Relaxed structures: R-3m AgScO2(0001) on P-3m1 MgI2(0001)

12 cells of AgScO2(0001) on 7 of MgI2(0001), with [10-10] along [5-4-10]; the film is strained by −0.8% and −0.8% in the plane and +0.5% along its normal. The learned potential PET-MAD placed the film on the substrate, for up to three pairs of terminations. DFT then relaxed up to 6 Å on each side of the interface, with the rest of the substrate held and the rest of the film rigid, and the same atoms of each slab alone.

The interface (36 Ag, 42 I, 21 Mg, 72 O and 36 Sc atoms), relaxed in r2SCAN+rVV10:
207
Lattice="-2.0777 10.7959 0 -8.3107 -7.1972 0 0 0 50.4" pbc="T T F"
I -8.313 -2.403 6.79
I -4.158 -2.403 6.79
I -6.236 1.196 6.79
I -2.08 1.196 6.79
I -8.313 4.794 6.79
I -4.158 4.794 6.79
I -2.081 8.393 6.79
Mg -6.238 -3.604 8.444
Mg -8.316 -0.006 8.444
Mg -4.16 -0.006 8.444
Mg -0.005 -0.006 8.444
Mg -6.238 3.593 8.444
Mg -2.083 3.593 8.444
Mg -4.16 7.192 8.444
I -8.316 -4.802 10.105
I -6.238 -1.204 10.105
I -2.083 -1.204 10.105
I -8.316 2.395 10.105
I -4.16 2.395 10.105
I -6.238 5.993 10.105
I -2.083 5.993 10.105
I -8.311 -2.399 13.625
I -4.155 -2.399 13.625
I -6.233 1.2 13.625
I -2.078 1.199 13.625
I -8.311 4.798 13.625
I -4.155 4.798 13.625
I -2.078 8.397 13.625
Mg -6.233 -3.599 15.291
Mg -8.311 0 15.291
Mg -4.155 0 15.291
Mg 0 0 15.291
Mg -6.233 3.599 15.291
Mg -2.078 3.599 15.291
Mg -4.155 7.197 15.291
I -8.311 -4.798 16.956
I -6.233 -1.199 16.956
I -2.078 -1.2 16.956
I -8.311 2.399 16.956
I -4.155 2.399 16.956
I -6.233 5.998 16.956
I -2.078 5.998 16.956
I -4.088 -2.466 20.439
I -1.999 1.154 20.415
I -8.216 4.77 20.445
I -4.101 4.772 20.431
I -8.229 -2.445 20.465
I -6.154 1.164 20.464
I -2 8.363 20.461
Mg -4.068 -0.081 22.065
Mg -8.226 -0.038 22.105
Mg -10.283 3.587 22.075
Mg -2.03 3.556 22.054
Mg -4.101 7.128 22.14
Mg -6.121 -3.65 22.168
Mg -6.167 3.596 22.152
I -2.005 -1.231 23.736
I -4.056 2.356 23.731
I -8.238 -4.857 23.763
I -6.144 -1.218 23.794
I -8.248 2.347 23.794
I -1.978 5.934 23.762
I -6.144 5.955 23.871
Ag -7.086 -5.455 26.18
Ag -6.142 -2.597 26.171
Ag -2.939 -1.931 26.189
Ag -6.976 2.886 26.171
Ag -4.03 3.51 26.189
Ag -3.013 6.631 26.179
O -4.668 -1.338 27.618
O -8.81 3.544 27.615
O -2.655 4.712 27.618
O -5.732 -4.286 27.673
O -7.773 -1.924 27.675
O -1.584 -0.728 27.7
O -6.748 1.146 27.673
O -3.666 1.736 27.699
O -0.492 2.309 27.698
O -5.723 4.094 27.676
O -4.676 7.11 27.678
O -1.61 7.696 27.677
Sc -8.508 1.682 28.649
Sc -1.192 5.904 28.65
Sc -6.43 -0.669 28.651
Sc -3.293 -0.061 28.667
Sc -0.213 0.496 28.665
Sc -2.235 2.884 28.667
Sc -7.495 -3.682 28.808
Sc -4.34 -3.087 28.78
Sc -5.365 2.266 28.81
Sc -7.459 4.7 28.776
Sc -4.333 5.302 28.78
Sc -3.27 8.334 28.813
O -8.147 -0.093 29.73
O -1.913 1.106 29.748
O -7.106 -5.512 29.766
O -6.058 -2.471 29.761
O -2.972 -1.884 29.768
O -5.03 0.465 29.758
O -7.134 2.904 29.76
O -3.975 3.517 29.767
O -0.91 4.125 29.758
O -6.07 5.904 29.763
O -2.939 6.482 29.762
O -1.877 9.525 29.759
Ag -7.108 -5.492 31.827
Ag -6.069 -2.493 31.827
Ag -2.952 -1.893 31.827
Ag -8.146 -0.094 31.827
Ag -5.03 0.506 31.827
Ag -1.914 1.106 31.827
Ag -7.108 2.905 31.827
Ag -3.991 3.505 31.827
Ag -0.875 4.105 31.827
Ag -6.069 5.904 31.827
Ag -2.952 6.504 31.827
Ag -1.914 9.503 31.827
O -7.107 -5.491 33.897
O -6.068 -2.492 33.897
O -2.952 -1.893 33.897
O -8.146 -0.093 33.897
O -5.029 0.506 33.897
O -1.913 1.106 33.897
O -7.107 2.906 33.897
O -3.991 3.505 33.897
O -0.874 4.105 33.897
O -6.068 5.904 33.897
O -2.952 6.504 33.897
O -1.913 9.503 33.897
Sc -5.722 -4.291 34.937
Sc -7.8 -1.892 34.937
Sc -4.683 -1.293 34.937
Sc -1.567 -0.693 34.937
Sc -6.761 1.106 34.937
Sc -3.644 1.706 34.937
Sc -0.528 2.306 34.937
Sc -8.838 3.506 34.937
Sc -5.722 4.105 34.937
Sc -2.606 4.705 34.937
Sc -4.683 7.104 34.937
Sc -1.567 7.704 34.937
O -7.453 -3.692 35.977
O -4.337 -3.092 35.977
O -6.414 -0.693 35.977
O -3.298 -0.093 35.977
O -0.182 0.507 35.977
O -8.492 1.706 35.977
O -5.376 2.306 35.977
O -2.259 2.906 35.977
O -7.453 4.705 35.977
O -4.337 5.305 35.977
O -1.22 5.905 35.977
O -3.298 8.304 35.977
Ag -7.454 -3.692 38.048
Ag -4.338 -3.092 38.048
Ag -6.415 -0.693 38.048
Ag -3.299 -0.094 38.048
Ag -0.182 0.506 38.048
Ag -8.493 1.706 38.048
Ag -5.376 2.305 38.048
Ag -2.26 2.905 38.048
Ag -7.454 4.705 38.048
Ag -4.338 5.304 38.048
Ag -1.221 5.904 38.048
Ag -3.299 8.303 38.048
O -7.433 -3.698 40.112
O -4.371 -3.079 40.102
O -6.394 -0.699 40.112
O -3.332 -0.081 40.102
O -0.161 0.501 40.112
O -8.526 1.719 40.102
O -5.355 2.3 40.112
O -2.293 2.918 40.102
O -7.487 4.718 40.102
O -4.316 5.299 40.112
O -1.254 5.917 40.102
O -3.277 8.298 40.112
Sc -2.94 -1.895 41.081
Sc -8.134 -0.096 41.081
Sc -1.901 1.104 41.081
Sc -7.096 2.903 41.081
Sc -0.862 4.103 41.081
Sc -6.057 5.902 41.081
Sc -7.132 -5.481 41.199
Sc -6.093 -2.482 41.199
Sc -5.055 0.517 41.199
Sc -4.016 3.516 41.199
Sc -2.977 6.514 41.199
Sc -1.938 9.513 41.199
O -7.821 -1.884 42.143
O -1.588 -0.684 42.143
O -6.782 1.115 42.143
O -0.549 2.314 42.143
O -5.743 4.114 42.143
O -4.704 7.113 42.143
O -5.711 -4.295 42.22
O -4.672 -1.297 42.22
O -3.633 1.702 42.22
O -8.827 3.502 42.22
O -2.594 4.701 42.22
O -1.556 7.7 42.22
Ag -4.235 -3.125 43.633
Ag -9.43 -1.325 43.633
Ag -3.197 -0.126 43.633
Ag -8.391 1.674 43.633
Ag -2.158 2.873 43.633
Ag -7.352 4.672 43.633

The strained slab of R-3m AgScO2(0001) alone (36 Ag, 72 O and 36 Sc atoms), relaxed in r2SCAN+rVV10:
144
Lattice="-2.0777 10.7959 0 -8.3107 -7.1972 0 0 0 30.72" pbc="T T F"
Ag -7.218 -5.46 6.634
Ag -6.178 -2.461 6.634
Ag -5.139 0.538 6.634
Ag -4.1 3.537 6.633
Ag -3.062 6.535 6.633
Ag -2.022 9.535 6.634
O -5.733 -4.295 8.046
O -4.694 -1.296 8.046
O -3.655 1.703 8.047
O -8.85 3.503 8.047
O -2.617 4.702 8.047
O -1.578 7.701 8.046
O -7.76 -1.913 8.145
O -1.527 -0.713 8.145
O -6.722 1.086 8.145
O -0.489 2.285 8.145
O -5.683 4.085 8.145
O -4.644 7.084 8.145
Sc -4.302 -3.111 9.073
Sc -3.263 -0.112 9.073
Sc -8.457 1.687 9.073
Sc -2.224 2.887 9.073
Sc -7.418 4.686 9.073
Sc -1.185 5.886 9.073
Sc -7.459 -3.697 9.235
Sc -6.42 -0.698 9.235
Sc -0.188 0.502 9.235
Sc -5.382 2.301 9.235
Sc -4.343 5.3 9.235
Sc -3.304 8.299 9.234
O -7.055 -5.516 10.19
O -6.016 -2.517 10.19
O -2.974 -1.892 10.174
O -8.168 -0.093 10.174
O -4.978 0.482 10.19
O -1.935 1.107 10.174
O -7.129 2.906 10.174
O -3.939 3.48 10.191
O -0.896 4.106 10.174
O -6.09 5.905 10.174
O -2.9 6.479 10.19
O -1.861 9.478 10.19
Ag -7.095 -5.505 12.252
Ag -6.057 -2.506 12.252
Ag -2.94 -1.906 12.252
Ag -8.134 -0.107 12.252
Ag -5.018 0.493 12.252
Ag -1.901 1.093 12.252
Ag -7.095 2.892 12.252
Ag -3.979 3.492 12.252
Ag -0.862 4.092 12.252
Ag -6.057 5.891 12.252
Ag -2.94 6.491 12.252
Ag -1.901 9.489 12.252
O -7.095 -5.505 14.322
O -6.056 -2.506 14.322
O -2.939 -1.906 14.322
O -8.134 -0.106 14.322
O -5.017 0.493 14.322
O -1.901 1.093 14.322
O -7.095 2.892 14.322
O -3.978 3.492 14.322
O -0.862 4.092 14.322
O -6.056 5.891 14.322
O -2.939 6.491 14.322
O -1.901 9.49 14.322
Sc -5.71 -4.305 15.362
Sc -7.787 -1.906 15.362
Sc -4.671 -1.306 15.362
Sc -1.554 -0.706 15.362
Sc -6.749 1.093 15.362
Sc -3.632 1.693 15.362
Sc -0.516 2.293 15.362
Sc -8.826 3.492 15.362
Sc -5.71 4.092 15.362
Sc -2.593 4.692 15.362
Sc -4.671 7.091 15.362
Sc -1.554 7.691 15.362
O -7.441 -3.705 16.402
O -4.324 -3.105 16.402
O -6.402 -0.706 16.402
O -3.286 -0.106 16.402
O -0.169 0.493 16.402
O -8.48 1.693 16.402
O -5.363 2.293 16.402
O -2.247 2.893 16.402
O -7.441 4.692 16.402
O -4.324 5.292 16.402
O -1.208 5.891 16.402
O -3.286 8.29 16.402
Ag -7.442 -3.706 18.473
Ag -4.325 -3.106 18.473
Ag -6.403 -0.707 18.473
Ag -3.286 -0.107 18.473
Ag -0.17 0.493 18.473
Ag -8.48 1.693 18.473
Ag -5.364 2.292 18.473
Ag -2.248 2.892 18.473
Ag -7.442 4.691 18.473
Ag -4.325 5.291 18.473
Ag -1.209 5.891 18.473
Ag -3.286 8.29 18.473
O -7.42 -3.711 20.538
O -4.358 -3.093 20.527
O -6.382 -0.712 20.538
O -3.32 -0.094 20.527
O -0.149 0.487 20.538
O -8.514 1.706 20.527
O -5.343 2.287 20.538
O -2.281 2.905 20.527
O -7.475 4.704 20.527
O -4.304 5.285 20.538
O -1.242 5.904 20.527
O -3.265 8.284 20.538
Sc -2.928 -1.908 21.506
Sc -8.122 -0.109 21.506
Sc -1.889 1.09 21.506
Sc -7.083 2.89 21.506
Sc -0.85 4.089 21.506
Sc -6.044 5.889 21.506
Sc -7.12 -5.494 21.624
Sc -6.081 -2.495 21.624
Sc -5.042 0.504 21.624
Sc -4.003 3.502 21.624
Sc -2.965 6.501 21.624
Sc -1.926 9.5 21.624
O -5.699 -4.309 22.645
O -7.808 -1.897 22.569
O -4.66 -1.31 22.645
O -1.575 -0.698 22.569
O -6.769 1.102 22.569
O -3.621 1.689 22.645
O -0.536 2.301 22.569
O -8.815 3.488 22.645
O -5.731 4.101 22.569
O -2.582 4.688 22.645
O -4.692 7.099 22.569
O -1.543 7.687 22.645
Ag -4.223 -3.138 24.058
Ag -9.417 -1.338 24.058
Ag -3.184 -0.139 24.058
Ag -8.378 1.66 24.058
Ag -2.145 2.86 24.058
Ag -7.34 4.659 24.058
